Relaxed structures from a DFT study of these cases:
- dicarbonyl(cyclopentadienyl)(ethyl)ruthenium adsorbed on amorphous Si3N4 with 4.3 NH2 and 4.3 NH per nm²
- the reaction RuCpEt(CO)2 → RuC9H10O2* (in which the surface's Si-N bond parts; RuCpEt(CO)2 = dicarbonyl(cyclopentadienyl)(ethyl)ruthenium) on amorphous Si3N4 with 4.3 NH2 and 4.3 NH per nm²
- the reaction N-H* + RuCpEt(CO)2 → N-RuEt(CO)2* + CpH (RuCpEt(CO)2 = dicarbonyl(cyclopentadienyl)(ethyl)ruthenium) on amorphous Si3N4 with 4.3 NH2 and 4.3 NH per nm²
- the reaction RuCpEt(CO)2 → Ru(C5H5)Et(CO)* + CO (RuCpEt(CO)2 = dicarbonyl(cyclopentadienyl)(ethyl)ruthenium) on amorphous Si3N4 with 4.3 NH2 and 4.3 NH per nm²
- the reaction N-H* + RuCpEt(CO)2 → N-Ru(C5H5)(CO)2* + C2H6 (RuCpEt(CO)2 = dicarbonyl(cyclopentadienyl)(ethyl)ruthenium) on amorphous Si3N4 with 4.3 NH2 and 4.3 NH per nm²

They can include metastable forms and reference structures, such as a clean host or a free molecule. Learned potentials proposed many of the starting structures, and made any amorphous part.

A slab (H28N46Si31), relaxed in r2SCAN+rVV10 with the first 39 atoms held:
105
Lattice="10.7284 0 0 0.5929 10.8538 0 0 0 30" pbc="T T F"
H 2.188 4.547 6
H 5.754 2.33 6.18
H 10.494 4.261 6.169
H 3.997 7.335 6.398
H 6.981 8.052 6.417
H 3.483 2.948 6.589
H 6.258 10.457 6.727
H 5.228 4.859 6.786
Si 1.007 4.577 6.898
H 1.956 8.568 7.009
H 10.335 1.802 7.178
N 3.734 6.919 7.282
Si 5.192 1.868 7.478
N 3.711 2.662 7.536
N 8.811 6.255 7.483
H 2.967 10.382 7.474
N 5.474 0.144 7.553
H 8.732 0.884 7.606
H 11.187 8.916 7.608
N 0.959 6.191 7.706
Si 7.428 7.49 7.714
N 8.138 0.096 7.828
Si 4.791 5.75 7.882
Si 2.231 7.385 7.867
N 10.335 8.554 8.019
N 1.193 3.546 8.275
Si 10.277 6.88 8.401
N 3.258 10.443 8.433
Si 10.619 2.415 8.501
N 6.178 6.616 8.522
Si 6.697 0.455 8.707
N 6.376 2.136 8.839
Si 2.889 3.427 8.774
Si 9.291 9.658 8.783
Si 8.696 4.95 8.914
N 7.897 8.588 8.904
N 9.094 3.269 8.985
N 3.942 4.813 9.137
N 2.371 7.853 9.543
Si 2.262 0.795 9.616
N 0.54 1.137 9.56
Si 3.485 9.262 9.629
Si 7.499 3.027 9.839
N 9.797 5.968 9.784
N 7.277 4.74 9.897
N 3.078 2.261 9.998
N 4.979 8.625 9.998
Si 6.638 8.918 10.039
Si 6.424 6.199 10.215
N 7.103 10.531 10.344
N 9.649 10.523 10.317
Si 3.923 5.092 10.825
N 3.427 10.559 10.807
Si 10.533 0.268 10.904
Si 1.963 7.063 11.103
N 7.035 7.588 11.097
N 5.012 6.283 11.249
N 2.299 5.338 11.285
Si 10.027 5.745 11.44
N 7.796 2.451 11.457
Si 8.427 10.34 11.509
Si 3.657 2.45 11.622
N 4.645 3.788 11.594
Si 4.7 7.944 11.612
N 0.963 9.672 11.606
N 10.51 4.111 11.791
N 11.107 7.046 11.761
N 3.034 7.986 12.144
N 4.74 1.268 12.246
N 10.507 1.353 12.277
Si 9.449 2.754 12.273
Si 4.375 10.705 12.266
Si 1.428 4.239 12.369
Si 10.635 8.572 12.42
N 8.958 8.861 12.372
Si 6.455 1.771 12.543
H 5.114 4.004 12.469
N 8.734 6.031 12.523
Si 7.914 7.513 12.542
N 2.226 2.711 12.579
N 5.263 9.277 12.582
Si 2.141 9.36 12.834
N 7.39 0.387 12.901
H 8.508 5.299 13.184
Si 1.308 1.401 13.276
N 2.94 10.813 13.316
H 5.751 9.117 13.457
H 7.858 10.667 13.722
N 6.213 2.889 13.82
N 9.063 3.205 13.912
N 0.857 8.804 13.874
N 1.296 4.842 14
N 7.025 7.635 14.032
H 0.955 5.794 14.067
H 7.022 3.354 14.211
H 6.38 6.881 14.241
H 9.842 3.724 14.308
H 8.872 2.415 14.518
H 5.477 2.703 14.484
H 2.147 4.764 14.544
H 0.97 8.127 14.614
H 7.608 7.79 14.844
N 1.023 1.757 14.92
H 0.724 2.68 15.19
H 0.643 1.036 15.514
